Relaxed structures from a DFT study of SiMe3F adsorbed on β-Si3N4(0001) with 6.0 NH2 and 6.0 NH per nm²

They can include metastable forms and reference structures, such as a clean host or a free molecule. Learned potentials proposed many of the starting structures, and made any amorphous part.

A slab (C3FH54N69Si46), relaxed in r2SCAN+rVV10 with the first 60 atoms held:
173
Lattice="13.1581 0 0 -6.5791 11.3953 0 0 0 30" pbc="T T F"
H 10.907 0.976 5
H 6.859 1.361 5
H 1.971 1.461 5
H 4.328 4.775 5
H 0.28 5.159 5
H 8.55 5.26 5
H -2.251 8.573 5
H 6.859 8.957 5
H 1.971 9.058 5
H 4.546 1.866 5.36
H -0.657 2.727 5.36
H 9.268 3.005 5.359
H -2.033 5.664 5.36
H 5.922 6.525 5.36
H 2.689 6.803 5.359
H 4.546 9.463 5.36
H -0.657 10.323 5.36
H -3.89 10.602 5.359
N 8.772 0 6.197
Si 10.487 0.212 6.197
Si 7.731 1.379 6.197
Si 1.52 2.207 6.197
N -0.203 2.392 6.197
N 4.609 2.426 6.197
N 8.752 2.779 6.197
N 2.193 3.798 6.197
Si 3.908 4.011 6.197
Si 1.152 5.177 6.197
Si 8.099 6.006 6.197
N -1.97 6.225 6.197
N 6.376 6.191 6.197
N 2.173 6.577 6.197
N -4.386 7.597 6.197
Si -2.672 7.809 6.197
Si 7.731 8.975 6.197
Si 1.52 9.804 6.197
N -0.203 9.989 6.197
N 4.609 10.023 6.197
N -4.406 10.375 6.197
N 4.386 0 7.649
N 10.985 1.02 7.649
N 1.97 1.372 7.649
N 6.782 1.406 7.649
Si 5.059 1.591 7.649
Si -1.152 2.42 7.649
Si 9.251 3.586 7.649
N -2.193 3.799 7.649
N 4.406 4.818 7.649
N 0.203 5.205 7.649
N 8.549 5.171 7.649
Si -1.52 5.389 7.649
Si 5.427 6.218 7.649
Si 2.672 7.384 7.649
N 4.386 7.597 7.649
N -2.173 8.617 7.649
N 1.97 8.969 7.649
N 6.782 9.003 7.649
Si 5.059 9.188 7.649
Si -1.152 10.017 7.649
Si -3.908 11.183 7.649
N 8.772 0 9.129
Si 10.493 0.201 9.102
Si 7.738 1.39 9.101
Si 1.506 2.208 9.102
N -0.219 2.392 9.095
N 4.616 2.413 9.095
N 8.76 2.792 9.094
N 2.192 3.798 9.132
Si 3.913 3.999 9.102
Si 1.158 5.189 9.102
Si 8.085 6.006 9.102
N -1.962 6.211 9.095
N 6.36 6.19 9.095
N 2.181 6.59 9.095
N -4.386 7.597 9.132
Si -2.665 7.797 9.101
Si 7.738 8.987 9.102
Si 1.506 9.805 9.102
N -0.219 9.989 9.095
N 4.617 10.01 9.095
N -4.399 10.389 9.095
N 10.99 1.003 10.556
N 1.953 1.377 10.557
N 6.795 1.421 10.554
Si 5.076 1.588 10.556
Si -1.163 2.407 10.558
Si 9.246 3.601 10.556
N -2.193 3.798 10.649
N 4.409 4.802 10.556
N 0.215 5.219 10.558
N 8.531 5.175 10.556
Si -1.505 5.384 10.556
Si 5.414 6.207 10.556
Si 2.666 7.4 10.557
N 4.385 7.598 10.649
N -2.167 8.6 10.555
N 1.951 8.972 10.556
N 6.794 9.016 10.556
Si 5.074 9.185 10.557
Si -1.162 10.006 10.557
Si -3.912 11.199 10.557
N 4.387 0 10.652
N -0.158 2.416 11.941
N 4.563 2.455 11.938
N 8.751 2.728 11.939
N -2.022 6.248 11.938
N 6.419 6.216 11.939
N 2.175 6.523 11.939
N -0.157 10.019 11.941
N 4.564 10.051 11.939
N -4.406 10.32 11.938
Si 10.475 0.228 12.02
Si 7.724 1.364 12.018
Si 1.537 2.208 12.021
Si 3.896 4.026 12.019
Si 1.144 5.162 12.021
Si 8.113 6.005 12.019
Si -2.688 7.821 12.012
Si 7.721 8.959 12.019
Si 1.541 9.806 12.02
N 8.771 0.001 12.171
N 2.192 3.799 12.186
N 8.768 7.595 12.184
H 4.154 1.822 12.624
H 9.508 2.68 12.621
H -0.501 3.087 12.626
H -2.445 5.615 12.616
H 2.932 6.478 12.62
H 6.08 6.895 12.621
H 4.143 9.421 12.622
H -3.651 10.274 12.621
H -0.478 10.728 12.602
N 10.901 1.128 13.432
N 6.725 1.284 13.422
N 2.102 1.375 13.429
N 4.336 4.927 13.429
N 0.142 5.096 13.429
N 8.675 5.175 13.428
N -2.235 8.73 13.414
N 6.721 8.889 13.428
N 2.108 8.985 13.428
H -1.252 8.954 13.487
H 1.783 0.425 13.561
H 11.879 1.323 13.591
H 6.069 2.033 13.583
H 8.368 4.222 13.56
H 5.316 5.13 13.564
H -0.533 5.838 13.553
H 1.816 8.028 13.566
H 6.05 9.632 13.562
H 10.438 0.82 14.276
H 7.201 0.999 14.267
H 2.031 1.91 14.283
H 3.903 4.603 14.282
H 0.637 4.896 14.287
H 8.602 5.71 14.283
H -2.602 8.37 14.284
H 7.218 8.678 14.282
H 2.041 9.529 14.278
H -1.776 10.96 14.896
H -0.111 8.258 15.307
F 1.151 10.96 15.888
C -1.654 11.147 15.965
H 4.96 0.834 16.113
C -0.086 8.502 16.371
H -2.549 10.774 16.472
Si -0.137 10.338 16.657
H -0.937 8.008 16.848
H 0.825 8.07 16.79
C 0.092 10.746 18.455
H 6.705 0.431 18.611
H 1.019 10.32 18.844
H -0.733 10.351 19.054

A slab (C3FH54N69Si46), relaxed in r2SCAN+rVV10 with the first 60 atoms held:
173
Lattice="13.1581 0 0 -6.5791 11.3953 0 0 0 30" pbc="T T F"
H 10.907 0.976 5
H 6.859 1.361 5
H 1.971 1.461 5
H 4.328 4.775 5
H 0.28 5.159 5
H 8.55 5.26 5
H -2.251 8.573 5
H 6.859 8.957 5
H 1.971 9.058 5
H 4.546 1.866 5.36
H -0.657 2.727 5.36
H 9.268 3.005 5.359
H -2.033 5.664 5.36
H 5.922 6.525 5.36
H 2.689 6.803 5.359
H 4.546 9.463 5.36
H -0.657 10.323 5.36
H -3.89 10.602 5.359
N 8.772 0 6.197
Si 10.487 0.212 6.197
Si 7.731 1.379 6.197
Si 1.52 2.207 6.197
N -0.203 2.392 6.197
N 4.609 2.426 6.197
N 8.752 2.779 6.197
N 2.193 3.798 6.197
Si 3.908 4.011 6.197
Si 1.152 5.177 6.197
Si 8.099 6.006 6.197
N -1.97 6.225 6.197
N 6.376 6.191 6.197
N 2.173 6.577 6.197
N -4.386 7.597 6.197
Si -2.672 7.809 6.197
Si 7.731 8.975 6.197
Si 1.52 9.804 6.197
N -0.203 9.989 6.197
N 4.609 10.023 6.197
N -4.406 10.375 6.197
N 4.386 0 7.649
N 10.985 1.02 7.649
N 1.97 1.372 7.649
N 6.782 1.406 7.649
Si 5.059 1.591 7.649
Si -1.152 2.42 7.649
Si 9.251 3.586 7.649
N -2.193 3.799 7.649
N 4.406 4.818 7.649
N 0.203 5.205 7.649
N 8.549 5.171 7.649
Si -1.52 5.389 7.649
Si 5.427 6.218 7.649
Si 2.672 7.384 7.649
N 4.386 7.597 7.649
N -2.173 8.617 7.649
N 1.97 8.969 7.649
N 6.782 9.003 7.649
Si 5.059 9.188 7.649
Si -1.152 10.017 7.649
Si -3.908 11.183 7.649
N 8.772 0 9.132
Si 10.493 0.2 9.102
Si 7.738 1.391 9.101
Si 1.506 2.208 9.101
N -0.219 2.392 9.095
N 4.617 2.413 9.095
N 8.76 2.792 9.095
N 2.193 3.799 9.129
Si 3.914 3.999 9.102
Si 1.159 5.188 9.102
Si 8.085 6.006 9.102
N -1.962 6.211 9.095
N 6.36 6.19 9.095
N 2.181 6.59 9.095
N -4.386 7.596 9.132
Si -2.665 7.797 9.102
Si 7.738 8.987 9.102
Si 1.506 9.804 9.102
N -0.219 9.989 9.095
N 4.617 10.01 9.095
N -4.398 10.388 9.095
N 10.99 1.002 10.556
N 1.951 1.376 10.554
N 6.794 1.42 10.556
Si 5.074 1.588 10.557
Si -1.163 2.409 10.556
Si 9.247 3.602 10.557
N -2.193 3.799 10.649
N 4.413 4.801 10.556
N 0.215 5.218 10.556
N 8.531 5.174 10.558
Si -1.503 5.386 10.557
Si 5.416 6.206 10.556
Si 2.666 7.399 10.557
N 4.386 7.596 10.649
N -2.168 8.6 10.557
N 1.953 8.973 10.556
N 6.795 9.015 10.556
Si 5.075 9.183 10.556
Si -1.163 10.005 10.557
Si -3.913 11.199 10.556
N 4.385 0.001 10.652
N -0.159 2.416 11.939
N 4.56 2.452 11.942
N 8.757 2.722 11.939
N 6.421 6.219 11.939
N -2.013 6.253 11.941
N 2.171 6.524 11.939
N -0.156 10.017 11.938
N 4.565 10.048 11.939
N -4.407 10.322 11.938
Si 10.48 0.225 12.019
Si 7.729 1.359 12.012
Si 1.536 2.208 12.018
Si 3.895 4.029 12.019
Si 1.144 5.159 12.02
Si 8.116 6.007 12.021
Si -2.681 7.824 12.02
Si 7.723 8.959 12.019
Si 1.539 9.804 12.019
N 2.192 3.797 12.171
N -4.386 7.596 12.186
N 2.196 11.393 12.184
H 4.106 1.82 12.602
H 9.517 2.673 12.617
H -0.495 3.096 12.621
H -2.423 5.62 12.626
H 2.928 6.474 12.621
H 6.082 6.898 12.62
H 4.147 9.415 12.621
H -3.655 10.284 12.624
H -0.494 10.693 12.621
N 10.918 1.127 13.428
N 6.715 1.296 13.414
N 2.105 1.384 13.422
N 4.322 4.932 13.427
N 0.151 5.078 13.432
N 8.674 5.172 13.429
N -2.242 8.73 13.429
N 6.723 8.889 13.429
N 2.099 8.973 13.428
H 6.029 2.035 13.488
H 1.784 0.441 13.582
H 11.897 1.338 13.56
H 8.368 4.217 13.554
H 5.296 5.157 13.565
H -0.506 5.827 13.591
H 1.792 8.021 13.561
H -1.26 8.929 13.561
H 6.057 9.636 13.563
H 10.491 0.796 14.283
H 7.21 1.157 14.284
H 2.109 1.939 14.267
H 3.883 4.604 14.277
H 0.65 4.831 14.276
H 8.598 5.701 14.287
H -2.67 8.4 14.283
H 7.221 8.676 14.282
H 2.033 9.509 14.283
H 4.547 0.595 14.921
H 6.062 3.385 15.288
F 3.085 3.14 15.875
C 4.329 0.622 15.991
H 3.375 0.112 16.149
C 5.833 3.309 16.352
H 5.102 0.043 16.504
Si 4.269 2.351 16.655
H 5.747 4.324 16.747
H 6.684 2.832 16.845
C 3.804 2.377 18.454
H 2.851 1.87 18.62
H 3.709 3.4 18.824
H 4.558 1.871 19.062

A slab (C3FH54N69Si46), relaxed in r2SCAN+rVV10 with the first 60 atoms held:
173
Lattice="13.1581 0 0 -6.5791 11.3953 0 0 0 30" pbc="T T F"
H 10.907 0.976 5
H 6.859 1.361 5
H 1.971 1.461 5
H 4.328 4.775 5
H 0.28 5.159 5
H 8.55 5.26 5
H -2.251 8.573 5
H 6.859 8.957 5
H 1.971 9.058 5
H 4.546 1.866 5.36
H -0.657 2.727 5.36
H 9.268 3.005 5.359
H -2.033 5.664 5.36
H 5.922 6.525 5.36
H 2.689 6.803 5.359
H 4.546 9.463 5.36
H -0.657 10.323 5.36
H -3.89 10.602 5.359
N 8.772 0 6.197
Si 10.487 0.212 6.197
Si 7.731 1.379 6.197
Si 1.52 2.207 6.197
N -0.203 2.392 6.197
N 4.609 2.426 6.197
N 8.752 2.779 6.197
N 2.193 3.798 6.197
Si 3.908 4.011 6.197
Si 1.152 5.177 6.197
Si 8.099 6.006 6.197
N -1.97 6.225 6.197
N 6.376 6.191 6.197
N 2.173 6.577 6.197
N -4.386 7.597 6.197
Si -2.672 7.809 6.197
Si 7.731 8.975 6.197
Si 1.52 9.804 6.197
N -0.203 9.989 6.197
N 4.609 10.023 6.197
N -4.406 10.375 6.197
N 4.386 0 7.649
N 10.985 1.02 7.649
N 1.97 1.372 7.649
N 6.782 1.406 7.649
Si 5.059 1.591 7.649
Si -1.152 2.42 7.649
Si 9.251 3.586 7.649
N -2.193 3.799 7.649
N 4.406 4.818 7.649
N 0.203 5.205 7.649
N 8.549 5.171 7.649
Si -1.52 5.389 7.649
Si 5.427 6.218 7.649
Si 2.672 7.384 7.649
N 4.386 7.597 7.649
N -2.173 8.617 7.649
N 1.97 8.969 7.649
N 6.782 9.003 7.649
Si 5.059 9.188 7.649
Si -1.152 10.017 7.649
Si -3.908 11.183 7.649
N 8.772 0 9.129
Si 10.493 0.2 9.102
Si 7.738 1.39 9.103
Si 1.506 2.209 9.102
N -0.219 2.393 9.095
N 4.617 2.413 9.095
N 8.76 2.792 9.095
N 2.193 3.799 9.132
Si 3.914 3.999 9.103
Si 1.159 5.189 9.102
Si 8.085 6.007 9.101
N -1.962 6.211 9.095
N 6.36 6.19 9.095
N 2.181 6.591 9.095
N -4.386 7.597 9.132
Si -2.665 7.798 9.102
Si 7.738 8.988 9.102
Si 1.506 9.805 9.102
N -0.219 9.989 9.095
N 4.617 10.01 9.094
N -4.399 10.389 9.095
N 4.387 0.001 10.649
N 10.991 1.002 10.554
N 1.954 1.378 10.556
N 6.795 1.422 10.558
Si 5.076 1.588 10.557
Si -1.163 2.407 10.557
Si 9.247 3.601 10.556
N 4.412 4.801 10.558
N 0.216 5.218 10.557
N 8.531 5.175 10.555
Si -1.504 5.385 10.557
Si 5.415 6.208 10.556
Si 2.666 7.401 10.557
N 4.385 7.597 10.649
N -2.168 8.601 10.557
N 1.952 8.974 10.556
N 6.795 9.017 10.556
Si 5.074 9.184 10.556
Si -1.162 10.006 10.557
Si -3.911 11.2 10.556
N -2.193 3.798 10.651
N -0.155 2.418 11.938
N 4.563 2.452 11.94
N 8.757 2.724 11.94
N 6.422 6.224 11.937
N -2.018 6.252 11.938
N 2.171 6.525 11.94
N -0.156 10.015 11.94
N 4.566 10.049 11.938
N -4.405 10.325 11.939
Si 10.479 0.226 12.018
Si 7.724 1.361 12.021
Si 1.538 2.21 12.019
Si 3.899 4.026 12.021
Si 1.144 5.161 12.02
Si 8.116 6.015 12.011
Si -2.681 7.826 12.02
Si 7.723 8.964 12.019
Si 1.539 9.807 12.02
N 8.774 0.001 12.172
N 2.194 3.799 12.186
N -4.386 7.601 12.184
H 4.144 1.819 12.621
H 9.53 2.65 12.602
H -0.498 3.09 12.623
H -2.437 5.621 12.621
H 2.924 6.488 12.626
H 6.084 6.906 12.616
H 4.146 9.418 12.621
H -3.649 10.28 12.621
H -0.493 10.693 12.623
N 10.909 1.129 13.422
N 6.736 1.289 13.436
N 2.099 1.378 13.429
N 4.343 4.926 13.429
N 0.14 5.089 13.428
N 8.675 5.167 13.412
N -2.241 8.725 13.429
N 6.723 8.893 13.428
N 2.105 8.986 13.431
H 8.378 4.204 13.487
H 1.783 0.429 13.564
H 11.886 1.323 13.583
H 6.054 2.021 13.572
H 5.323 5.137 13.555
H -0.524 5.839 13.561
H 1.785 8.041 13.589
H -1.262 8.933 13.564
H 6.051 9.636 13.56
H 10.423 0.865 14.268
H 7.242 1.079 14.286
H 2.036 1.916 14.282
H 3.922 4.596 14.287
H 0.639 4.882 14.283
H 8.55 5.665 14.283
H -2.674 8.4 14.283
H 7.222 8.689 14.283
H 2.073 9.54 14.276
H 10.477 3.644 14.816
H 7.272 3.589 15.33
F 8.995 1.187 15.942
C 10.589 3.506 15.892
H -1.648 2.943 16.066
H -2.44 4.496 16.341
C 7.521 3.511 16.39
Si 9.14 2.637 16.656
H 7.545 4.522 16.806
H 6.709 2.97 16.883
C 9.441 2.309 18.46
H 10.373 1.76 18.609
H 8.632 1.728 18.906
H 9.52 3.248 19.014
